Relaxed surfaces of Ac2CdZn (Fm-3m)

Miller indices refer to the conventional cell with roughly a = 8.0 Å. A slab's termination, or an adsorbate's site, needn't be the most stable one. Unless it was free, the lattice is the bulk crystal's, which may come from another functional.

A (110) slab (6 Ac, 3 Cd and 3 Zn atoms), relaxed in RPBE:
12
Lattice="5.7347 0 0 0 8.1101 0 0 0 21.5347" pbc="T T F"
Cd 0 0 7.844
Ac 2.867 2.031 8.011
Ac 2.867 6.079 8.011
Zn 0 4.055 8.105
Zn 2.867 0 10.767
Ac 0 1.995 10.767
Cd 2.867 4.055 10.767
Ac 0 6.115 10.767
Zn 0 4.055 13.43
Ac 2.867 2.031 13.524
Ac 2.867 6.079 13.524
Cd 0 0 13.691

A (110) slab with H added as an adsorbate (12 Ac, 6 Cd, 1 H and 6 Zn atoms), relaxed in RPBE with the first 16 atoms held:
25
Lattice="5.7347 8.1101 0 -5.7347 8.1101 0 0 0 21.5347" pbc="T T F"
Cd 0 0 6.594
Cd 0 8.11 6.594
Ac -2.867 6.079 6.761
Ac 2.867 6.079 6.761
Ac -2.867 10.141 6.761
Ac 2.867 10.141 6.761
Zn 0 4.055 6.855
Zn 0 12.165 6.855
Ac 0 1.995 9.517
Cd -2.867 4.055 9.517
Cd 2.867 4.055 9.517
Ac 0 6.115 9.517
Zn -2.867 8.11 9.517
Zn 2.867 8.11 9.517
Ac 0 10.105 9.517
Ac 0 14.226 9.517
Zn 0.103 4.056 12.107
Zn -0.097 12.166 12.107
Ac 2.869 6.07 12.292
Ac -2.866 10.15 12.292
Ac -2.866 6.02 12.414
Cd -5.732 8.109 12.412
Cd 0.002 8.109 12.411
Ac 2.869 10.199 12.413
H -2.868 4.055 13.755

A (110) slab with H added as an adsorbate (12 Ac, 6 Cd, 1 H and 6 Zn atoms), relaxed in RPBE with the first 16 atoms held:
25
Lattice="5.7347 8.1101 0 -5.7347 8.1101 0 0 0 21.5347" pbc="T T F"
Cd 0 0 6.594
Cd 0 8.11 6.594
Ac -2.867 6.079 6.761
Ac 2.867 6.079 6.761
Ac -2.867 10.141 6.761
Ac 2.867 10.141 6.761
Zn 0 4.055 6.855
Zn 0 12.165 6.855
Ac 0 1.995 9.517
Cd -2.867 4.055 9.517
Cd 2.867 4.055 9.517
Ac 0 6.115 9.517
Zn -2.867 8.11 9.517
Zn 2.867 8.11 9.517
Ac 0 10.105 9.517
Ac 0 14.226 9.517
Zn -0.05 12.165 12.152
Zn -0.125 4.055 12.252
Ac -2.878 6.045 12.339
Ac 2.824 6.05 12.298
Ac -2.91 10.171 12.298
Ac 2.857 10.175 12.339
Cd -0.03 8.103 12.438
Cd 5.705 8.117 12.438
H -1.725 4.055 13.323

A (110) slab with CO added as an adsorbate (12 Ac, 1 C, 6 Cd, 1 O and 6 Zn atoms), relaxed in RPBE with the first 16 atoms held:
26
Lattice="5.7347 8.1101 0 -5.7347 8.1101 0 0 0 21.5347" pbc="T T F"
Cd 0 0 6.594
Cd 0 8.11 6.594
Ac -2.867 6.079 6.761
Ac 2.867 6.079 6.761
Ac -2.867 10.141 6.761
Ac 2.867 10.141 6.761
Zn 0 4.055 6.855
Zn 0 12.165 6.855
Ac 0 1.995 9.517
Cd -2.867 4.055 9.517
Cd 2.867 4.055 9.517
Ac 0 6.115 9.517
Zn -2.867 8.11 9.517
Zn 2.867 8.11 9.517
Ac 0 10.105 9.517
Ac 0 14.226 9.517
Zn -0.01 4.059 12.143
Zn 0.009 12.167 12.143
Ac 2.866 6.094 12.285
Ac 2.866 10.111 12.283
Cd 0.017 8.102 12.402
Cd 5.715 8.102 12.4
Ac -2.868 6.135 12.485
Ac -2.871 10.168 12.494
C -2.837 8.026 14.251
O -2.835 9.049 14.918

A (110) slab with CO added as an adsorbate (12 Ac, 1 C, 6 Cd, 1 O and 6 Zn atoms), relaxed in RPBE with the first 16 atoms held:
26
Lattice="5.7347 8.1101 0 -5.7347 8.1101 0 0 0 21.5347" pbc="T T F"
Cd 0 0 6.594
Cd 0 8.11 6.594
Ac -2.867 6.079 6.761
Ac 2.867 6.079 6.761
Ac -2.867 10.141 6.761
Ac 2.867 10.141 6.761
Zn 0 4.055 6.855
Zn 0 12.165 6.855
Ac 0 1.995 9.517
Cd -2.867 4.055 9.517
Cd 2.867 4.055 9.517
Ac 0 6.115 9.517
Zn -2.867 8.11 9.517
Zn 2.867 8.11 9.517
Ac 0 10.105 9.517
Ac 0 14.226 9.517
Zn -0.146 4.152 12.123
Zn -0.004 12.199 12.177
Ac -2.848 6.113 12.27
Ac 2.809 6.086 12.268
Cd 0.006 8.187 12.447
Cd -0.053 16.041 12.382
Ac -3.03 10.175 12.467
Ac 3.128 10.174 12.457
C -0.189 2.272 13.429
O 0.863 2.327 14.144
